Relaxed point defects in N2GeCd (I-42d)

Each is one defect in a periodic cell, named by the atoms that it adds and removes. Nearby atoms may have rearranged, and its site needn't be the most stable one. Unless it was free, the lattice is the bulk crystal's, which may come from another functional.

One N vacancy (Cd16Ge16N31, charge -1), loosely relaxed in r2SCAN:
63
Lattice="-9.8402 0 0 0 -9.8402 0 -4.9201 -4.9201 8.6244" pbc="T T T"
Ge -4.954 -9.839 0.017
Ge -9.824 -4.953 0.047
Ge -4.944 -4.939 0.009
Cd -2.449 -2.439 0.002
Cd -7.611 -7.547 0.1
Cd -2.382 -7.394 0.064
N -5.886 -6.188 1.045
N -0.83 -1.195 0.984
N -4.03 -8.609 1.081
N -8.908 -3.689 1.077
N -4.044 -3.687 1.079
N -5.886 -1.192 1.117
N -0.822 -6.182 1.174
Cd -2.383 -9.823 2.09
Cd -7.576 -9.683 2.082
Ge -4.951 -7.379 2.144
Cd -2.454 -4.938 2.148
Ge -9.828 -2.425 2.104
Cd -7.372 -4.922 2.181
Ge -4.942 -2.441 2.153
Ge -9.62 -7.392 2.273
N -8.605 -11.355 3.201
N -3.676 -11.368 3.191
N -11.034 -8.278 3.235
N -6.194 -8.261 3.235
N -3.708 -6.488 3.224
N -11.081 -3.316 3.174
N -6.147 -3.347 3.258
N -8.597 -6.313 3.442
Cd -4.944 -9.838 4.248
Ge -7.39 -12.269 4.309
Cd -9.841 -9.827 4.337
Ge -2.456 -7.404 4.29
Cd -4.932 -4.936 4.33
Cd -9.886 -4.808 4.331
Ge -2.46 -2.442 4.281
Ge -7.377 -7.34 4.375
N -11.37 -6.155 5.331
N -3.347 -3.696 5.345
N -11.385 -11.095 5.397
N -6.473 -11.051 5.386
N -3.354 -8.673 5.353
N -8.27 -8.608 5.436
N -8.298 -3.638 5.412
N -6.455 -6.147 5.454
Cd -4.924 -12.318 6.44
Cd -4.953 -7.497 6.434
Ge -12.299 -4.964 6.41
Cd -9.869 -12.309 6.543
Ge -12.302 -9.878 6.474
Ge -7.384 -9.861 6.502
Cd -9.853 -7.37 6.455
Ge -7.396 -4.897 6.481
N -13.524 -5.983 7.341
N -6.146 -13.857 7.53
N -11.068 -8.952 7.53
N -11.131 -13.876 7.564
N -13.523 -10.786 7.576
N -8.599 -10.771 7.596
N -6.155 -8.983 7.598
N -8.641 -5.812 7.556
Ge -14.565 -4.89 8.493
Cd -12.295 -7.371 8.595

One Ge vacancy (Cd16Ge15N32, charge -4), relaxed in r2SCAN:
63
Lattice="-9.8402 0 0 0 -9.8402 0 -4.9201 -4.9201 8.6244" pbc="T T T"
Ge -4.916 -9.842 0.007
N -4.015 -8.624 1.107
N -8.923 -8.465 1.058
N -5.806 -6.16 1.071
N -0.923 -6.096 1.107
N -8.914 -3.747 1.103
N -4.037 -3.687 1.076
N -0.926 -1.374 1.052
N -5.822 -1.22 1.105
Cd -7.584 -9.864 1.93
Cd -2.264 -9.826 1.944
Ge -9.781 -7.346 2.143
Ge -9.9 -2.495 2.134
Ge -4.933 -7.404 2.171
Cd -7.362 -4.944 2.169
Cd -2.477 -4.901 2.169
Ge -4.908 -2.441 2.172
N -8.616 -11.437 3.211
N -3.673 -11.377 3.231
N -11.064 -8.25 3.214
N -6.173 -8.309 3.224
N -3.709 -6.471 3.239
N -6.131 -3.374 3.241
N -8.6 -6.428 3.305
N -11.08 -3.413 3.297
Cd -9.836 -9.841 4.22
Ge -2.464 -12.299 4.315
Cd -4.921 -9.838 4.304
Ge -7.37 -7.386 4.316
Ge -2.461 -7.388 4.302
Cd -9.839 -4.916 4.314
Ge -7.377 -2.457 4.303
Cd -4.917 -4.922 4.397
N -11.349 -6.162 5.319
N -8.327 -3.683 5.327
N -11.386 -11.051 5.377
N -6.452 -11.092 5.388
N -8.288 -8.632 5.38
N -3.386 -8.593 5.388
N -6.508 -6.149 5.407
N -3.325 -3.698 5.406
Cd -9.817 -12.282 6.448
Ge -7.355 -9.858 6.447
Ge -12.32 -9.829 6.444
Cd -9.86 -7.399 6.443
Ge -12.266 -4.982 6.482
Ge -7.406 -4.869 6.484
Cd -4.903 -12.489 6.66
Cd -4.934 -7.185 6.679
N -11.01 -13.839 7.512
N -13.54 -10.743 7.509
N -8.599 -10.728 7.548
N -11.073 -8.958 7.542
N -6.134 -8.942 7.509
N -8.663 -5.847 7.514
N -6.276 -13.844 7.559
N -13.391 -5.835 7.566
Cd -12.313 -12.332 8.618
Cd -7.343 -12.317 8.617
Ge -9.839 -9.843 8.621
Ge -4.916 -9.844 8.612
Cd -12.328 -7.373 8.614
Cd -7.371 -7.36 8.62

One Ge vacancy (Cd16Ge15N32, charge -3, atomic moments summing to 0.7 μB), loosely relaxed in r2SCAN:
63
Lattice="-9.8402 0 0 0 -9.8402 0 -4.9201 -4.9201 8.6244" pbc="T T T"
Ge -4.915 -9.834 0.012
Cd -7.403 -7.381 0.025
Ge -4.918 -4.919 0.006
Ge -0.001 -4.934 0.001
Cd -2.454 -2.425 0.007
Cd -7.386 -2.488 0.086
N -0.88 -1.375 1.024
N -4.011 -8.619 1.107
N -8.895 -8.521 1.058
N -5.804 -6.15 1.086
N -0.916 -6.124 1.106
N -8.917 -3.755 1.115
N -4.034 -3.677 1.077
N -5.831 -1.213 1.1
Cd -2.232 -9.817 1.904
Cd -7.532 -9.842 2.023
Ge -9.771 -7.382 2.126
Ge -9.895 -2.496 2.144
Ge -4.926 -7.397 2.173
Cd -7.364 -4.955 2.194
Cd -2.471 -4.907 2.152
Ge -4.907 -2.436 2.172
N -8.618 -11.436 3.218
N -3.664 -11.355 3.209
N -6.157 -8.296 3.244
N -11.064 -8.248 3.221
N -3.705 -6.461 3.245
N -6.136 -3.36 3.24
N -8.623 -6.442 3.303
N -11.084 -3.411 3.299
Cd -9.837 -9.839 4.221
Ge -7.383 -12.296 4.311
Ge -2.465 -12.274 4.3
Cd -4.912 -9.843 4.306
Ge -7.382 -7.387 4.314
Ge -2.471 -7.39 4.301
Cd -9.846 -4.929 4.31
Cd -4.93 -4.913 4.379
N -8.341 -3.684 5.329
N -6.459 -11.083 5.387
N -11.396 -11.038 5.378
N -8.29 -8.631 5.386
N -3.394 -8.573 5.414
N -11.384 -6.167 5.371
N -6.521 -6.137 5.39
N -3.347 -3.668 5.391
Cd -9.821 -12.266 6.443
Ge -12.228 -4.876 6.429
Ge -7.369 -9.863 6.455
Ge -12.321 -9.823 6.458
Cd -9.846 -7.406 6.462
Ge -7.409 -4.862 6.477
Cd -4.926 -12.441 6.647
Cd -5.022 -7.279 6.596
N -13.323 -5.996 7.385
N -6.244 -13.858 7.532
N -11.029 -13.818 7.535
N -13.544 -10.738 7.516
N -6.154 -8.959 7.537
N -8.666 -5.833 7.515
N -8.607 -10.734 7.557
N -11.082 -8.944 7.558
Cd -7.332 -12.335 8.602

One interstitial N atom (Cd16Ge16N33, charge +1, atomic moments summing to 1.5 μB), loosely relaxed in r2SCAN:
65
Lattice="-9.8402 0 0 0 -9.8402 0 -4.9201 -4.9201 8.6244" pbc="T T T"
Ge -4.895 -4.905 0.007
Cd -7.395 -2.451 0.012
N -5.783 -1.275 1.038
N -9.306 -8.62 1.084
N -8.016 -8.596 1.082
N -4.042 -8.611 1.078
N -5.785 -6.111 1.114
N -0.962 -6.113 1.068
N -8.953 -3.691 1.078
N -3.99 -3.691 1.077
N -0.964 -1.274 1.084
Cd -7.396 -4.935 2.137
Ge -4.895 -2.48 2.149
Cd -2.499 -9.843 2.154
Ge -4.925 -7.383 2.175
Cd -2.49 -4.892 2.194
Ge -9.856 -2.476 2.162
Ge -9.996 -7.256 2.259
Cd -7.1 -10.047 2.444
N -8.633 -11.409 3.249
N -3.696 -11.4 3.244
N -8.63 -6.487 3.224
N -3.702 -6.464 3.242
N -6.157 -3.368 3.205
N -11.136 -8.282 3.269
N -6.092 -8.274 3.325
N -11.074 -3.358 3.261
Ge -2.471 -12.297 4.326
Cd -9.859 -9.832 4.299
Ge -7.393 -7.394 4.312
Ge -2.506 -7.363 4.342
Cd -9.873 -4.922 4.337
Cd -4.942 -4.914 4.306
Ge -7.38 -2.496 4.306
Cd -4.869 -9.867 4.395
N -11.418 -11.054 5.399
N -6.497 -11.088 5.38
N -8.304 -8.619 5.382
N -3.378 -8.588 5.424
N -11.42 -6.154 5.404
N -6.502 -6.148 5.372
N -8.297 -3.716 5.353
N -3.385 -3.686 5.397
Cd -9.788 -12.276 6.379
Cd -4.954 -7.381 6.435
Ge -7.426 -4.942 6.436
Cd -4.94 -12.313 6.477
Ge -12.302 -9.806 6.473
Ge -7.391 -9.846 6.455
Cd -9.863 -7.39 6.466
Ge -12.312 -4.91 6.465
N -11.01 -13.87 7.455
N -6.213 -13.865 7.51
N -13.556 -10.732 7.527
N -8.617 -10.743 7.535
N -6.153 -8.944 7.519
N -8.623 -5.838 7.533
N -11.076 -8.935 7.573
N -13.546 -5.816 7.554
Cd -12.016 -12.094 8.322
Ge -5.073 -5.053 8.518
Cd -7.418 -12.303 8.618
Ge -4.935 -9.827 8.618
Cd -7.411 -7.409 8.58
Ge -9.842 -4.921 8.605

One interstitial N atom (Cd16Ge16N33, charge +3), loosely relaxed in r2SCAN:
65
Lattice="-9.8402 0 0 0 -9.8402 0 -4.9201 -4.9201 8.6244" pbc="T T T"
Ge -9.861 -9.779 0.047
Ge -4.926 -9.814 0.012
Cd -2.502 -7.434 0.003
Ge -9.707 -5.427 0.029
Cd -7.274 -7.472 0.125
Ge -4.903 -4.91 0.05
Cd -2.673 -2.148 0.226
N -9.664 -3.527 0.548
N -8.92 -8.606 1.138
N -4.028 -8.61 1.112
N -5.768 -6.149 1.13
N -3.987 -3.681 1.112
N -5.806 -1.23 1.082
N -0.931 -6.276 1.196
N -0.996 -1.04 1.191
Cd -7.346 -9.844 2.164
Ge -4.893 -7.393 2.214
Cd -2.47 -4.947 2.195
Ge -4.926 -2.45 2.177
Ge -9.995 -2.318 2.184
Cd -2.541 -9.731 2.323
Ge -9.829 -7.466 2.274
Cd -7.254 -5.042 2.325
N -8.592 -11.454 3.131
N -11.077 -3.372 3.226
N -6.184 -3.366 3.203
N -3.71 -11.41 3.279
N -6.152 -8.282 3.268
N -8.622 -6.46 3.278
N -3.664 -6.506 3.3
N -11.037 -8.308 3.379
Ge -12.297 -12.304 4.333
Cd -9.796 -9.89 4.321
Cd -4.925 -9.833 4.341
Ge -7.367 -7.375 4.338
Cd -4.879 -4.881 4.274
Ge -7.414 -2.483 4.293
Ge -12.275 -7.384 4.399
Cd -9.876 -4.917 4.371
N -11.364 -11.074 5.386
N -6.507 -11.076 5.364
N -8.286 -8.584 5.425
N -6.483 -6.11 5.376
N -8.3 -3.68 5.387
N -3.343 -3.711 5.386
N -3.373 -8.634 5.467
N -11.405 -6.152 5.476
Cd -4.8 -7.153 6.26
Cd -4.94 -12.37 6.367
Ge -7.471 -9.895 6.402
Cd -9.84 -12.305 6.488
Ge -12.259 -9.876 6.486
Cd -9.846 -7.392 6.502
Ge -12.297 -4.893 6.518
Ge -7.381 -4.889 6.467
N -6.146 -13.831 7.543
N -13.386 -10.958 7.531
N -8.655 -5.764 7.5
N -11.056 -13.84 7.561
N -8.592 -10.728 7.591
N -5.984 -9.312 7.569
N -11.102 -8.957 7.626
N -13.534 -5.79 7.626
N -5.702 -8.226 8.255
Cd -12.244 -7.322 8.563

One interstitial N atom (Cd16Ge16N33, charge -3), loosely relaxed in r2SCAN:
65
Lattice="-9.8402 0 0 0 -9.8402 0 -4.9201 -4.9201 8.6244" pbc="T T T"
Ge -9.802 -9.805 0.037
Ge -4.909 -9.828 0.005
Cd -7.312 -2.419 0.023
Ge -0.149 -4.756 0.097
N -0.841 -6.317 0.985
N -5.798 -6.204 1.037
N -8.811 -8.612 1.078
N -3.988 -8.61 1.077
N -8.69 -3.691 1.074
N -4.163 -3.683 1.075
N -1.343 -3.7 1.073
N -5.795 -1.175 1.12
N -0.849 -1.072 1.158
Ge -9.996 -2.631 2.049
Ge -9.801 -7.417 2.115
Cd -7.316 -4.96 2.132
Cd -7.402 -9.897 2.215
Cd -2.471 -9.875 2.168
Ge -4.911 -7.396 2.15
Ge -4.94 -2.468 2.177
Cd -2.495 -4.932 2.269
N -8.652 -11.47 3.17
N -11.043 -8.287 3.235
N -6.13 -8.295 3.238
N -8.588 -6.493 3.212
N -3.702 -11.414 3.28
N -3.697 -6.485 3.254
N -6.144 -3.388 3.266
N -10.92 -3.286 3.635
Cd -9.887 -9.952 4.228
Ge -12.27 -7.39 4.304
Ge -7.376 -7.395 4.296
Cd -9.801 -4.991 4.315
Cd -4.907 -4.895 4.341
Ge -7.445 -2.51 4.261
Ge -12.312 -12.29 4.411
Cd -4.94 -9.848 4.393
N -6.546 -11.133 5.318
N -8.342 -8.636 5.296
N -3.358 -8.578 5.367
N -11.408 -6.154 5.409
N -6.489 -6.143 5.365
N -8.284 -3.721 5.413
N -11.457 -11.007 5.463
N -3.42 -3.664 5.483
Cd -9.857 -12.288 6.395
Ge -7.395 -9.848 6.371
Cd -9.831 -7.405 6.433
Cd -4.971 -12.19 6.542
Ge -12.361 -9.79 6.517
Cd -4.879 -7.302 6.46
Ge -12.295 -4.906 6.482
Ge -7.353 -4.913 6.474
N -5.993 -9.012 7.131
N -6.122 -13.856 7.539
N -11.048 -13.848 7.542
N -8.618 -10.721 7.508
N -11.061 -8.912 7.514
N -8.617 -5.82 7.525
N -13.573 -10.673 7.6
N -13.506 -5.807 7.567
Cd -7.41 -7.371 8.51
Cd -7.389 -12.268 8.609
Cd -12.324 -12.243 8.564
Ge -9.859 -9.83 8.608

One interstitial N atom (Cd16Ge16N33, charge +2, atomic moments summing to 0.7 μB), loosely relaxed in r2SCAN:
65
Lattice="-9.8402 0 0 0 -9.8402 0 -4.9201 -4.9201 8.6244" pbc="T T T"
Ge -4.894 -4.907 0.002
Cd -7.386 -2.464 0.011
N -0.946 -6.132 1.05
N -5.792 -1.27 1.041
N -9.264 -8.617 1.087
N -8.073 -8.595 1.08
N -4.047 -8.611 1.076
N -5.793 -6.117 1.108
N -8.95 -3.692 1.079
N -3.998 -3.692 1.077
N -0.945 -1.255 1.105
Cd -2.506 -9.838 2.149
Cd -7.386 -4.924 2.137
Ge -4.928 -7.384 2.166
Cd -2.496 -4.893 2.189
Ge -9.846 -2.484 2.168
Ge -4.896 -2.479 2.152
Ge -10.022 -7.181 2.326
Cd -7.076 -10.068 2.479
N -3.693 -11.395 3.239
N -8.622 -6.466 3.241
N -3.705 -6.474 3.238
N -6.156 -3.364 3.209
N -8.631 -11.405 3.253
N -11.124 -8.288 3.265
N -6.123 -8.275 3.299
N -11.078 -3.358 3.251
Ge -2.474 -12.298 4.32
Cd -9.861 -9.839 4.322
Ge -7.398 -7.389 4.328
Ge -2.506 -7.363 4.339
Cd -4.942 -4.915 4.298
Ge -7.374 -2.496 4.311
Cd -4.862 -9.862 4.389
Cd -9.875 -4.894 4.358
N -11.42 -11.066 5.407
N -6.496 -11.074 5.371
N -8.306 -8.616 5.388
N -3.372 -8.594 5.415
N -11.416 -6.154 5.396
N -6.495 -6.149 5.379
N -8.289 -3.71 5.365
N -3.388 -3.687 5.391
Cd -9.781 -12.277 6.381
Cd -4.956 -7.408 6.418
Ge -12.318 -4.915 6.449
Ge -7.424 -4.942 6.439
Cd -4.944 -12.304 6.453
Ge -12.298 -9.806 6.47
Ge -7.391 -9.844 6.46
Cd -9.865 -7.389 6.473
N -11.038 -13.871 7.474
N -6.2 -13.858 7.514
N -13.554 -10.739 7.527
N -8.614 -10.746 7.537
N -6.156 -8.943 7.532
N -13.539 -5.836 7.542
N -8.624 -5.831 7.536
N -11.074 -8.94 7.569
Cd -11.989 -12.078 8.282
Ge -5.1 -5.126 8.455
Cd -7.427 -12.306 8.62
Ge -4.925 -9.822 8.615
Cd -7.416 -7.408 8.59
Ge -9.844 -4.922 8.61

One interstitial Ge atom (Cd16Ge17N32, charge +4), loosely relaxed in r2SCAN:
65
Lattice="-9.8402 0 0 0 -9.8402 0 -4.9201 -4.9201 8.6244" pbc="T T T"
Ge -4.941 -9.824 0.024
Ge -0.021 -9.681 0.036
Ge -9.843 -5.095 0.042
Ge -4.923 -4.952 0.032
Cd -7.08 -2.476 0.074
Cd -2.791 -2.46 0.079
N -9.027 -3.576 0.938
N -0.84 -1.357 0.94
N -8.906 -8.593 1.121
N -4.03 -8.597 1.081
N -5.839 -6.175 1.091
N -0.961 -6.181 1.128
N -4.088 -3.758 1.196
N -5.779 -1.179 1.186
Cd -7.377 -9.827 2.22
Cd -2.528 -9.848 2.173
Ge -9.853 -7.392 2.174
Ge -4.934 -7.39 2.177
Cd -2.489 -4.95 2.229
Cd -7.346 -4.926 2.182
Ge -4.935 -2.466 2.239
Ge -9.852 -2.468 2.326
N -11.051 -8.366 3.197
N -8.658 -6.419 3.201
N -8.625 -11.364 3.285
N -3.634 -11.449 3.255
N -6.149 -8.261 3.306
N -3.717 -6.523 3.311
N -11.079 -3.408 3.289
N -6.235 -3.317 3.256
Cd -4.943 -4.819 4.247
Cd -4.921 -9.945 4.262
Ge -12.237 -7.442 4.275
Ge -7.463 -7.342 4.274
Ge -12.292 -12.344 4.392
Ge -7.415 -12.268 4.396
Cd -9.872 -9.852 4.403
Cd -9.835 -4.926 4.399
N -3.306 -8.698 5.344
N -6.562 -6.071 5.33
N -6.474 -11.023 5.438
N -8.301 -8.568 5.393
N -11.404 -6.212 5.391
N -3.392 -3.753 5.431
N -11.394 -11.12 5.461
N -8.316 -3.655 5.459
Cd -4.921 -7.367 5.606
Cd -4.931 -12.308 6.449
Ge -12.301 -9.882 6.507
Ge -7.391 -9.773 6.456
Cd -9.853 -7.391 6.462
Ge -12.317 -5.007 6.452
Ge -7.407 -4.897 6.5
Cd -9.854 -12.308 6.552
N -11.148 -13.942 7.567
N -6.172 -13.823 7.564
N -13.534 -10.796 7.571
N -8.562 -10.674 7.57
N -11.058 -8.976 7.556
N -6.081 -8.835 7.649
N -13.625 -5.944 7.647
N -8.648 -5.802 7.552
Ge -4.94 -7.389 8.235
Cd -12.266 -12.329 8.622
Cd -7.434 -12.285 8.618

One interstitial Ge atom (Cd16Ge17N32, charge +2), loosely relaxed in r2SCAN:
65
Lattice="-9.8402 0 0 0 -9.8402 0 -4.9201 -4.9201 8.6244" pbc="T T T"
Ge -4.957 -9.807 0.036
Cd -7.355 -7.403 0.019
Ge -4.982 -4.829 0.068
Cd -2.525 -2.34 0.088
Ge -2.149 -5.14 0.495
N -0.655 -6.337 0.664
N -8.91 -8.651 1.07
N -4.041 -8.594 1.13
N -5.824 -6.127 1.084
N -8.861 -3.683 1.067
N -4.142 -3.549 1.118
N -0.878 -1.235 1.061
N -5.862 -1.149 1.132
Ge -9.818 -7.386 2.08
Ge -9.82 -2.464 2.14
Cd -7.398 -9.819 2.192
Cd -2.445 -9.841 2.18
Ge -4.936 -7.343 2.191
Cd -7.331 -4.888 2.207
Ge -4.98 -2.354 2.23
Cd -2.828 -4.645 2.778
N -8.601 -11.405 3.22
N -6.17 -8.27 3.233
N -11.1 -8.207 3.155
N -8.627 -6.453 3.178
N -3.674 -11.342 3.285
N -11.022 -3.291 3.295
N -6.149 -3.333 3.302
N -3.81 -6.478 3.387
Cd -9.814 -9.778 4.18
Ge -7.402 -12.284 4.33
Cd -4.902 -9.777 4.318
Ge -7.413 -7.374 4.268
Ge -12.293 -7.346 4.314
Cd -9.812 -4.897 4.295
Ge -12.238 -12.193 4.364
Cd -5.049 -4.87 4.497
N -6.465 -11.056 5.385
N -11.247 -10.998 5.369
N -8.315 -8.591 5.368
N -3.325 -8.588 5.4
N -6.54 -6.215 5.426
N -11.368 -6.116 5.362
N -8.285 -3.665 5.435
N -3.313 -3.654 5.367
Ge -12.165 -9.78 6.403
Ge -7.37 -9.808 6.364
Cd -9.815 -12.27 6.497
Cd -4.894 -12.271 6.465
Cd -4.904 -7.36 6.451
Cd -9.819 -7.317 6.459
Ge -7.409 -4.953 6.464
Ge -12.265 -4.898 6.451
N -6.067 -13.938 7.443
N -13.339 -10.767 7.411
N -11.052 -13.827 7.537
N -11.016 -8.871 7.527
N -13.489 -5.833 7.51
N -6.146 -9.043 7.641
N -8.636 -5.78 7.587
N -8.45 -10.628 7.727
Cd -7.406 -12.652 8.533
Ge -14.432 -9.845 8.506
Cd -12.24 -7.322 8.623
Ge -14.707 -4.95 8.6

One interstitial Ge atom (Cd16Ge17N32, charge +3, atomic moments summing to 0.8 μB), loosely relaxed in r2SCAN:
65
Lattice="-9.8402 0 0 0 -9.8402 0 -4.9201 -4.9201 8.6244" pbc="T T T"
Ge -4.924 -9.812 0.025
Ge -9.824 -9.671 0.041
Cd -7.35 -7.403 0.006
Cd -2.513 -7.372 0.003
Ge -0.04 -5.104 0.045
Ge -4.942 -4.963 0.03
Cd -7.116 -2.455 0.048
Cd -2.756 -2.481 0.051
N -9.052 -3.592 0.936
N -0.818 -1.343 0.937
N -8.902 -8.572 1.15
N -4.019 -8.602 1.107
N -5.848 -6.173 1.112
N -0.966 -6.202 1.154
N -4.09 -3.758 1.173
N -5.776 -1.179 1.166
Cd -2.493 -9.862 2.159
Cd -7.374 -9.834 2.21
Ge -9.855 -7.391 2.203
Ge -4.933 -7.39 2.188
Cd -7.375 -4.919 2.176
Cd -2.491 -4.942 2.217
Ge -4.934 -2.467 2.215
Ge -9.851 -2.469 2.294
N -3.642 -11.445 3.237
N -11.053 -8.363 3.222
N -8.659 -6.421 3.225
N -6.225 -3.325 3.239
N -8.623 -11.376 3.275
N -6.153 -8.268 3.307
N -3.713 -6.512 3.309
N -11.079 -3.397 3.278
Cd -4.93 -9.948 4.259
Ge -12.244 -7.429 4.289
Ge -7.461 -7.352 4.287
Cd -4.931 -4.823 4.253
Ge -12.295 -12.331 4.375
Ge -7.41 -12.282 4.376
Cd -9.864 -9.858 4.399
Cd -9.844 -4.919 4.4
N -3.311 -8.709 5.317
N -6.56 -6.06 5.304
N -11.405 -11.108 5.447
N -6.486 -11.042 5.427
N -8.3 -8.584 5.408
N -11.408 -6.196 5.409
N -8.304 -3.665 5.445
N -3.378 -3.732 5.423
Cd -4.931 -7.379 5.659
Cd -4.932 -12.309 6.444
Cd -9.853 -12.305 6.521
Ge -12.316 -9.878 6.501
Ge -7.41 -9.817 6.481
Cd -9.853 -7.39 6.466
Ge -12.295 -4.959 6.48
Ge -7.392 -4.9 6.495
N -11.089 -13.886 7.558
N -6.16 -13.826 7.569
N -13.548 -10.793 7.574
N -8.616 -10.724 7.563
N -11.075 -8.976 7.559
N -8.632 -5.801 7.556
N -6.214 -8.966 7.715
N -13.489 -5.807 7.717
Ge -4.939 -7.39 8.158

N in place of one Cd atom (Cd15Ge16N33, charge +1), loosely relaxed in r2SCAN:
64
Lattice="-9.8402 0 0 0 -9.8402 0 -4.9201 -4.9201 8.6244" pbc="T T T"
Cd -7.398 -2.446 0.044
N -8.875 -8.628 1.027
N -4.009 -8.608 1.073
N -0.922 -6.175 1.092
N -5.822 -6.148 1.094
N -8.986 -3.689 1.084
N -4.023 -3.692 1.078
N -5.835 -1.202 1.077
N -0.899 -1.212 1.073
Cd -2.57 -9.992 1.995
Ge -9.569 -7.245 1.954
Ge -4.939 -7.402 2.145
Cd -7.371 -4.863 2.123
Ge -4.944 -2.458 2.136
Cd -2.458 -4.887 2.159
Ge -9.844 -2.433 2.196
Cd -7.43 -9.861 2.266
N -8.592 -11.43 3.215
N -3.724 -11.404 3.237
N -6.147 -8.279 3.239
N -3.651 -6.508 3.194
N -6.144 -3.367 3.227
N -11.097 -3.35 3.242
N -8.596 -6.453 3.255
N -10.811 -8.556 3.49
N -10.251 -9.392 4.048
Ge -2.485 -12.289 4.32
Cd -4.966 -9.874 4.302
Ge -7.357 -7.388 4.341
Cd -9.859 -4.893 4.31
Cd -4.941 -4.891 4.304
Ge -7.397 -2.463 4.292
Ge -2.712 -7.263 4.539
N -11.483 -11.072 5.407
N -6.497 -11.087 5.391
N -8.273 -8.56 5.399
N -3.436 -8.649 5.432
N -11.393 -6.172 5.411
N -6.455 -6.123 5.379
N -8.289 -3.703 5.376
N -3.379 -3.716 5.376
Cd -9.821 -12.179 6.294
Ge -7.436 -9.841 6.416
Cd -4.928 -12.293 6.453
Ge -12.303 -9.862 6.504
Cd -9.828 -7.446 6.474
Ge -12.302 -4.895 6.484
Ge -7.39 -4.915 6.464
Cd -5.006 -7.374 6.554
N -11.023 -13.836 7.481
N -6.154 -13.849 7.542
N -8.624 -10.739 7.543
N -6.186 -8.97 7.541
N -13.528 -5.83 7.538
N -8.61 -5.832 7.543
N -13.553 -10.754 7.575
N -11.105 -8.932 7.584
Cd -12.206 -12.289 8.524
Cd -7.405 -12.293 8.568
Ge -9.843 -9.841 8.621
Ge -4.944 -9.823 8.614
Cd -7.395 -7.409 8.594
Ge -9.85 -4.921 8.596
Ge -4.925 -4.921 8.596

N in place of one Cd atom (Cd15Ge16N33, charge +3), loosely relaxed in r2SCAN:
64
Lattice="-9.8402 0 0 0 -9.8402 0 -4.9201 -4.9201 8.6244" pbc="T T T"
Ge -4.914 -9.84 0.014
Ge -4.925 -4.938 0.016
Cd -7.43 -2.466 0.035
Cd -2.454 -2.471 0.039
N -8.866 -8.645 0.984
N -0.94 -6.167 1.037
N -3.98 -8.654 1.134
N -5.829 -6.163 1.104
N -9.026 -3.664 1.061
N -4.012 -3.71 1.069
N -5.822 -1.253 1.053
N -0.904 -1.197 1.087
Ge -9.569 -7.241 1.851
Cd -7.382 -4.812 2.04
Cd -2.495 -9.985 2.14
Ge -4.915 -7.407 2.138
Ge -4.93 -2.486 2.145
Cd -7.412 -9.914 2.165
Cd -2.45 -4.891 2.168
Ge -9.847 -2.407 2.219
N -6.162 -8.307 3.209
N -3.65 -6.505 3.201
N -8.643 -6.422 3.185
N -6.149 -3.4 3.223
N -11.103 -3.349 3.227
N -8.604 -11.389 3.25
N -3.736 -11.424 3.254
N -10.372 -8.757 3.717
Ge -7.296 -7.228 4.138
Ge -2.475 -12.292 4.331
Cd -4.959 -9.886 4.293
Cd -9.894 -4.888 4.289
Cd -4.932 -4.886 4.317
Ge -7.419 -2.499 4.26
N -9.478 -8.871 4.448
Ge -2.709 -7.248 4.553
N -8.492 -8.697 5.155
N -11.438 -11.07 5.364
N -6.491 -11.121 5.361
N -3.413 -8.669 5.393
N -11.382 -6.166 5.415
N -6.502 -6.185 5.391
N -8.304 -3.729 5.354
N -3.372 -3.732 5.378
Cd -9.857 -12.246 6.279
Cd -4.889 -12.314 6.46
Ge -12.276 -9.89 6.455
Cd -4.982 -7.402 6.508
Ge -12.306 -4.893 6.5
Ge -7.408 -4.913 6.451
Ge -7.365 -10.08 6.551
Cd -9.973 -7.286 6.742
N -11.022 -13.858 7.516
N -6.148 -13.869 7.502
N -6.241 -8.958 7.487
N -13.54 -5.862 7.517
N -8.662 -10.826 7.568
N -13.557 -10.729 7.55
N -11.084 -8.964 7.563
N -8.587 -5.83 7.565
Cd -12.198 -12.273 8.495
Cd -7.398 -12.389 8.62
Ge -4.953 -9.804 8.58
Ge -4.935 -4.944 8.573

N in place of one Cd atom (Cd15Ge16N33, charge -1), loosely relaxed in r2SCAN:
64
Lattice="-9.8402 0 0 0 -9.8402 0 -4.9201 -4.9201 8.6244" pbc="T T T"
Cd -2.454 -7.375 0.043
N -0.954 -1.215 1.036
N -8.948 -8.598 1.089
N -4.001 -8.633 1.1
N -5.823 -6.147 1.057
N -0.875 -6.132 1.083
N -8.929 -3.661 1.074
N -4.036 -3.671 1.073
N -5.866 -1.195 1.105
Cd -7.394 -9.757 2.145
Ge -4.913 -7.377 2.137
Cd -7.386 -4.932 2.123
Cd -2.47 -4.929 2.127
Ge -9.924 -2.459 2.075
Ge -4.922 -2.437 2.144
Ge -9.851 -7.378 2.209
Cd -2.36 -9.82 2.305
N -3.703 -11.389 3.229
N -6.142 -8.259 3.232
N -11.11 -8.193 3.228
N -8.59 -6.447 3.239
N -3.725 -6.444 3.223
N -11.092 -3.352 3.214
N -6.155 -3.369 3.192
N -8.715 -11.46 3.413
N -9.33 -10.641 4.187
Ge -2.491 -12.303 4.322
Cd -4.912 -9.816 4.31
Ge -7.36 -7.35 4.328
Ge -2.467 -7.343 4.292
Cd -9.846 -4.902 4.312
Cd -4.927 -4.917 4.302
Ge -7.288 -2.532 4.382
N -6.452 -11.074 5.398
N -8.213 -8.552 5.385
N -3.37 -8.576 5.383
N -11.41 -6.12 5.391
N -6.457 -6.102 5.399
N -8.281 -3.697 5.418
N -3.401 -3.717 5.378
N -11.497 -11.154 5.453
Cd -9.858 -7.482 6.296
Cd -9.814 -12.167 6.39
Ge -12.284 -9.831 6.422
Ge -7.416 -9.824 6.42
Cd -4.886 -12.282 6.501
Cd -4.929 -7.373 6.471
Ge -12.299 -4.901 6.476
Ge -7.394 -4.925 6.499
N -11.057 -13.823 7.531
N -13.526 -10.697 7.549
N -11.075 -8.93 7.533
N -6.158 -8.932 7.536
N -8.66 -5.84 7.52
N -6.157 -13.837 7.555
N -8.574 -10.721 7.584
N -13.533 -5.806 7.558
Ge -9.845 -14.743 8.616
Ge -4.928 -14.742 8.623
Cd -12.302 -12.276 8.578
Ge -9.843 -9.827 8.609
Ge -4.93 -9.822 8.614
Cd -12.284 -7.372 8.586
Cd -7.429 -7.385 8.559
